Relaxed structures from a DFT study of SiHMe3 adsorbed on fluorinated monoclinic ZrO2(-111), with 18.0 F per nm²

They can include metastable forms and reference structures, such as a clean host or a free molecule. Learned potentials proposed many of the starting structures, and made any amorphous part.

A slab (C3F48H10O48SiZr36), relaxed in r2SCAN+rVV10 with the first 48 atoms held:
146
Lattice="11.9703 0 0 -4.9808 11.1149 0 0 0 32" pbc="T T F"
F 9.416 1.998 5.005
F 3.769 5.708 5.004
F -1.879 9.416 5
F 6.556 1.361 5.582
F 0.907 5.067 5.582
F 7.224 8.771 5.582
F 2.499 2.95 5.812
F 8.819 6.657 5.812
F 3.168 10.36 5.813
F -0.054 2.424 5.918
F 6.268 6.127 5.92
F 0.618 9.832 5.919
F 1.662 0.015 6.116
F 7.983 3.722 6.116
F 2.332 7.427 6.116
F 10.669 0.321 6.457
F 5.018 4.027 6.457
F -0.633 7.733 6.457
Zr 9.733 2.516 6.792
Zr 4.082 6.221 6.792
Zr -1.568 9.925 6.79
O 4.276 0.652 6.855
O -1.375 4.358 6.854
O 4.945 8.062 6.856
Zr 6.382 0.217 7.083
Zr 0.731 3.923 7.081
Zr 7.05 7.628 7.082
Zr 3.832 2.529 7.253
Zr -1.818 6.235 7.253
Zr 4.502 9.94 7.253
F 8.421 0.907 7.529
F 2.77 4.612 7.528
F -2.88 8.319 7.529
Zr 0.495 0.382 7.725
Zr 6.815 4.087 7.724
Zr 1.165 7.793 7.724
F 1.828 2.098 7.913
F 8.149 5.802 7.914
F 2.499 9.507 7.915
O 5.924 2.207 7.965
O 0.273 5.912 7.965
O 6.593 9.617 7.966
O -0.662 2.122 8.224
O 5.658 5.827 8.225
O 0.008 9.533 8.225
O 8.57 3.279 8.473
O 2.92 6.984 8.473
O -2.73 10.69 8.473
O 3.851 2.961 9.201
O -1.797 6.675 9.193
O 4.52 10.374 9.208
O 6.665 0.247 9.537
O 1.008 3.947 9.516
O 7.322 7.654 9.515
O 0.222 0.29 9.842
O 6.548 3.99 9.841
O 0.894 7.701 9.84
Zr 5.544 2.029 10.147
Zr -0.088 5.724 10.123
Zr 6.222 9.434 10.146
O 4.247 0.464 10.308
Zr -0.28 2.366 10.334
O -1.405 4.169 10.292
Zr 6.033 6.067 10.326
O 4.922 7.869 10.321
Zr 0.392 9.782 10.346
Zr 8.614 3.544 10.528
O 4.065 5.443 10.541
Zr 2.952 7.242 10.54
Zr -2.692 10.95 10.545
O 9.72 1.736 10.57
O -1.569 9.148 10.578
Zr -2.876 7.588 10.74
Zr 8.438 0.159 10.771
Zr 2.788 3.88 10.763
O 1.783 1.906 11.029
O 8.094 5.614 11.027
O 2.451 9.312 11.044
O 7.324 1.959 11.402
O 1.664 5.661 11.373
O -3.973 9.369 11.366
O 4.499 2.954 11.698
O -1.183 6.623 11.671
O 5.138 10.319 11.72
O -0.241 2.672 12.389
O 6.043 6.272 12.401
O 0.452 10.108 12.41
O 8.958 3.787 12.649
O 3.309 7.454 12.641
O 2.645 0.077 12.669
F 0.17 0.123 12.945
O 2.391 3.7 12.909
O -3.252 7.391 12.888
F 0.815 7.54 12.944
O 3.086 11.082 12.947
Zr 1.499 1.83 13.128
Zr 7.814 5.527 13.135
F 6.492 3.771 13.173
Zr 2.179 9.214 13.153
F -0.11 5.003 13.354
F 6.271 8.651 13.356
F 5.541 1.379 13.467
Zr -1.178 7.069 13.617
Zr 7.687 1.972 13.662
Zr 4.436 3.387 13.71
Zr 5.21 10.766 13.706
Zr 1.934 5.718 13.768
Zr -3.655 9.39 13.774
O 9.753 1.561 13.882
O -1.545 8.966 13.936
O 4.008 5.298 14.018
Zr -1.406 3.413 14.099
Zr 4.905 7.096 14.085
Zr -0.726 10.828 14.121
F 4.018 9.187 14.347
F 3.236 1.851 14.437
F -2.363 5.561 14.424
F 0.318 2.159 14.749
F 6.688 5.965 14.759
F 1.03 9.62 14.766
F 2.659 7.244 14.94
F 8.44 3.405 14.97
F 6.691 10.285 15.025
F -2.816 10.811 15.012
F 0.155 6.669 15.061
F 7.299 1.02 15.262
F 1.762 4.559 15.27
F 8.239 8.204 15.273
F 5.423 3.174 15.35
H 4.533 11.064 15.756
F 4.579 0.186 15.923
F -1.071 3.89 15.899
F 5.16 7.567 15.91
H 3.043 8.873 17.085
H 1.982 10.298 17.133
Si 4.362 10.959 17.28
H 8.153 2.011 17.457
H 6.13 9.243 17.522
C 2.893 9.855 17.537
H 9.904 2.246 17.574
H 6.8 10.87 17.708
C 9.077 1.591 17.854
C 5.941 10.235 17.933
H 2.746 9.701 18.61
H 9.01 1.597 18.945
H 5.868 10.143 19.021

A slab (C3F48H10O48SiZr36), relaxed in r2SCAN+rVV10 with the first 48 atoms held:
146
Lattice="11.9703 0 0 -4.9808 11.1149 0 0 0 32" pbc="T T F"
F 9.416 1.998 5.005
F 3.769 5.708 5.004
F -1.879 9.416 5
F 6.556 1.361 5.582
F 0.907 5.067 5.582
F 7.224 8.771 5.582
F 2.499 2.95 5.812
F 8.819 6.657 5.812
F 3.168 10.36 5.813
F -0.054 2.424 5.918
F 6.268 6.127 5.92
F 0.618 9.832 5.919
F 1.662 0.015 6.116
F 7.983 3.722 6.116
F 2.332 7.427 6.116
F 10.669 0.321 6.457
F 5.018 4.027 6.457
F -0.633 7.733 6.457
Zr 9.733 2.516 6.792
Zr 4.082 6.221 6.792
Zr -1.568 9.925 6.79
O 4.276 0.652 6.855
O -1.375 4.358 6.854
O 4.945 8.062 6.856
Zr 6.382 0.217 7.083
Zr 0.731 3.923 7.081
Zr 7.05 7.628 7.082
Zr 3.832 2.529 7.253
Zr -1.818 6.235 7.253
Zr 4.502 9.94 7.253
F 8.421 0.907 7.529
F 2.77 4.612 7.528
F -2.88 8.319 7.529
Zr 0.495 0.382 7.725
Zr 6.815 4.087 7.724
Zr 1.165 7.793 7.724
F 1.828 2.098 7.913
F 8.149 5.802 7.914
F 2.499 9.507 7.915
O 5.924 2.207 7.965
O 0.273 5.912 7.965
O 6.593 9.617 7.966
O -0.662 2.122 8.224
O 5.658 5.827 8.225
O 0.008 9.533 8.225
O 8.57 3.279 8.473
O 2.92 6.984 8.473
O -2.73 10.69 8.473
O 3.853 2.96 9.197
O -1.798 6.676 9.194
O 4.521 10.376 9.21
O 6.665 0.243 9.532
O 1.005 3.944 9.506
O 7.32 7.66 9.517
O 0.222 0.29 9.842
O 6.546 3.989 9.84
O 0.894 7.701 9.838
Zr 5.559 2.019 10.13
Zr -0.094 5.724 10.121
Zr 6.216 9.438 10.149
O 4.252 0.464 10.311
Zr -0.283 2.364 10.333
O -1.403 4.168 10.292
Zr 6.035 6.07 10.33
O 4.918 7.87 10.321
Zr 0.391 9.777 10.341
Zr 8.611 3.544 10.537
Zr 2.953 7.239 10.54
Zr -2.693 10.951 10.543
O 9.724 1.738 10.57
O 4.069 5.439 10.553
O -1.575 9.149 10.568
Zr 2.772 3.882 10.743
Zr -2.879 7.591 10.742
Zr 8.438 0.169 10.782
O 1.782 1.908 11.031
O 8.093 5.619 11.023
O 2.456 9.308 11.042
O 7.33 1.956 11.392
O 1.662 5.658 11.359
O -3.974 9.374 11.372
O 4.481 2.942 11.677
O -1.177 6.63 11.674
O 5.134 10.328 11.729
O -0.237 2.664 12.395
O 6.056 6.313 12.401
O 0.431 10.054 12.404
O 8.99 3.817 12.643
O 2.655 0.084 12.668
O 3.307 7.436 12.654
F 0.169 0.131 12.949
O 2.404 3.704 12.897
O -3.245 7.397 12.89
O 3.066 11.088 12.944
F 6.502 3.805 12.981
F 0.835 7.516 12.959
Zr 1.511 1.832 13.137
Zr 7.83 5.534 13.137
Zr 2.182 9.216 13.14
F 5.537 1.308 13.36
F -0.096 5.001 13.358
F 6.263 8.666 13.364
Zr 4.485 3.375 13.631
Zr -1.162 7.068 13.621
Zr 7.607 1.982 13.739
Zr 5.194 10.782 13.715
Zr 1.953 5.698 13.777
Zr -3.669 9.393 13.78
O 9.706 1.571 13.911
O 4.049 5.255 14.032
O -1.56 8.957 13.967
Zr -1.413 3.406 14.077
Zr 4.913 7.088 14.085
Zr -0.728 10.808 14.11
F 4.008 9.188 14.345
F 3.286 1.882 14.432
F -2.353 5.574 14.433
F 0.323 2.152 14.749
F 6.676 5.908 14.756
F 1.027 9.594 14.759
F 8.398 3.443 14.956
F 2.722 7.178 14.977
F 6.687 10.304 15.027
F -2.82 10.837 15.001
F 5.774 3.007 15.097
F 0.173 6.663 15.068
F 7.327 0.9 15.273
F 1.769 4.537 15.275
F 8.203 8.206 15.275
H 4.555 11.041 15.782
F 4.602 0.209 15.897
F -1.099 3.867 15.888
F 5.224 7.6 15.891
H 3.109 8.825 17.119
H 2.022 10.23 17.162
Si 4.39 10.935 17.303
H 8.138 1.963 17.48
H 6.189 9.254 17.54
H 9.885 2.234 17.579
C 2.941 9.806 17.569
H 6.829 10.892 17.726
C 9.074 1.564 17.872
C 5.983 10.241 17.955
H 2.796 9.653 18.642
H 9.016 1.578 18.964
H 5.916 10.147 19.042

A slab (C3F48H10O48SiZr36), relaxed in r2SCAN+rVV10 with the first 48 atoms held:
146
Lattice="11.9703 0 0 -4.9808 11.1149 0 0 0 32" pbc="T T F"
F 9.416 1.998 5.005
F 3.769 5.708 5.004
F -1.879 9.416 5
F 6.556 1.361 5.582
F 0.907 5.067 5.582
F 7.224 8.771 5.582
F 2.499 2.95 5.812
F 8.819 6.657 5.812
F 3.168 10.36 5.813
F -0.054 2.424 5.918
F 6.268 6.127 5.92
F 0.618 9.832 5.919
F 1.662 0.015 6.116
F 7.983 3.722 6.116
F 2.332 7.427 6.116
F 10.669 0.321 6.457
F 5.018 4.027 6.457
F -0.633 7.733 6.457
Zr 9.733 2.516 6.792
Zr 4.082 6.221 6.792
Zr -1.568 9.925 6.79
O 4.276 0.652 6.855
O -1.375 4.358 6.854
O 4.945 8.062 6.856
Zr 6.382 0.217 7.083
Zr 0.731 3.923 7.081
Zr 7.05 7.628 7.082
Zr 3.832 2.529 7.253
Zr -1.818 6.235 7.253
Zr 4.502 9.94 7.253
F 8.421 0.907 7.529
F 2.77 4.612 7.528
F -2.88 8.319 7.529
Zr 0.495 0.382 7.725
Zr 6.815 4.087 7.724
Zr 1.165 7.793 7.724
F 1.828 2.098 7.913
F 8.149 5.802 7.914
F 2.499 9.507 7.915
O 5.924 2.207 7.965
O 0.273 5.912 7.965
O 6.593 9.617 7.966
O -0.662 2.122 8.224
O 5.658 5.827 8.225
O 0.008 9.533 8.225
O 8.57 3.279 8.473
O 2.92 6.984 8.473
O -2.73 10.69 8.473
O 3.849 2.974 9.197
O -1.792 6.661 9.21
O 4.518 10.367 9.204
O 6.665 0.253 9.528
O 1.007 3.933 9.539
O 7.306 7.639 9.555
O 0.224 0.277 9.838
O 6.546 3.999 9.839
O 0.894 7.695 9.842
Zr 5.546 2.033 10.136
Zr -0.107 5.722 10.126
Zr 6.218 9.409 10.134
O 4.246 0.468 10.274
Zr -0.277 2.345 10.333
O -1.399 4.136 10.313
Zr 6.051 6.074 10.341
O 4.893 7.866 10.332
Zr 0.362 9.781 10.331
Zr 8.61 3.554 10.534
Zr 2.943 7.231 10.532
O -1.568 9.155 10.461
Zr -2.672 10.928 10.5
O 9.718 1.726 10.571
O 4.077 5.438 10.58
Zr 8.442 0.163 10.746
Zr 2.784 3.867 10.776
Zr -2.833 7.558 10.887
O 2.43 9.33 11.043
O 1.79 1.867 11.056
O 8.075 5.579 11.12
O 7.316 1.97 11.391
O 1.683 5.661 11.386
O -4.014 9.36 11.39
O 4.446 2.871 11.69
O -1.222 6.51 11.699
O 5.15 10.301 11.717
O -0.249 2.554 12.41
O 6.072 6.44 12.431
O 0.381 10.108 12.446
O -2.293 11.071 12.64
O 8.99 3.708 12.682
O 3.279 7.506 12.688
O 8.063 0.018 12.932
O 2.361 3.661 12.93
F 0.814 7.599 12.855
F 6.379 3.811 13.01
F 0.158 0.064 13.142
Zr 1.508 1.746 13.145
Zr 2.132 9.294 13.115
O 8.622 7.276 13.249
Zr 7.804 5.436 13.261
F -0.011 4.972 13.382
Zr -3.448 9.354 13.47
F 5.569 1.393 13.56
Zr -1.181 7.13 13.61
F 6.311 8.797 13.622
Zr 7.665 2.06 13.651
Zr 4.392 3.369 13.685
Zr 5.131 10.822 13.7
O 4.079 5.315 13.78
Zr 1.988 5.737 13.767
O 9.69 1.629 14.025
Zr 4.907 7.146 13.973
Zr -1.329 3.42 14.066
Zr -0.747 10.799 14.235
F 3.25 1.785 14.424
O -1.537 8.951 14.383
F 3.951 9.236 14.406
F -2.213 5.479 14.456
F 0.434 2.332 14.77
F 7.984 3.775 14.845
F 6.53 6.064 14.846
F 1.096 9.72 14.813
F -3.01 10.89 14.912
F 0.409 6.724 14.972
F 3.02 7.061 15.099
F 7.424 1.13 15.303
F 1.977 4.579 15.295
F 5.338 3.292 15.361
F 5.972 10.626 15.438
F 7.946 8.409 15.671
F 4.489 0.188 16.041
F -1.371 3.593 15.956
F 5.501 7.956 16.108
Si 6.926 8.171 16.92
H 7.476 5.765 17.056
H -1.586 7.317 17.093
H -0.235 8.463 17.182
H -1.89 9.067 17.322
H -4.635 10.502 17.486
C -1.229 8.236 17.56
C 7.339 6.596 17.748
C 6.842 9.661 17.973
H 5.805 9.952 18.152
H 8.25 6.718 18.337
H 6.534 6.329 18.438
H -1.183 8.093 18.638
H 7.322 9.468 18.933
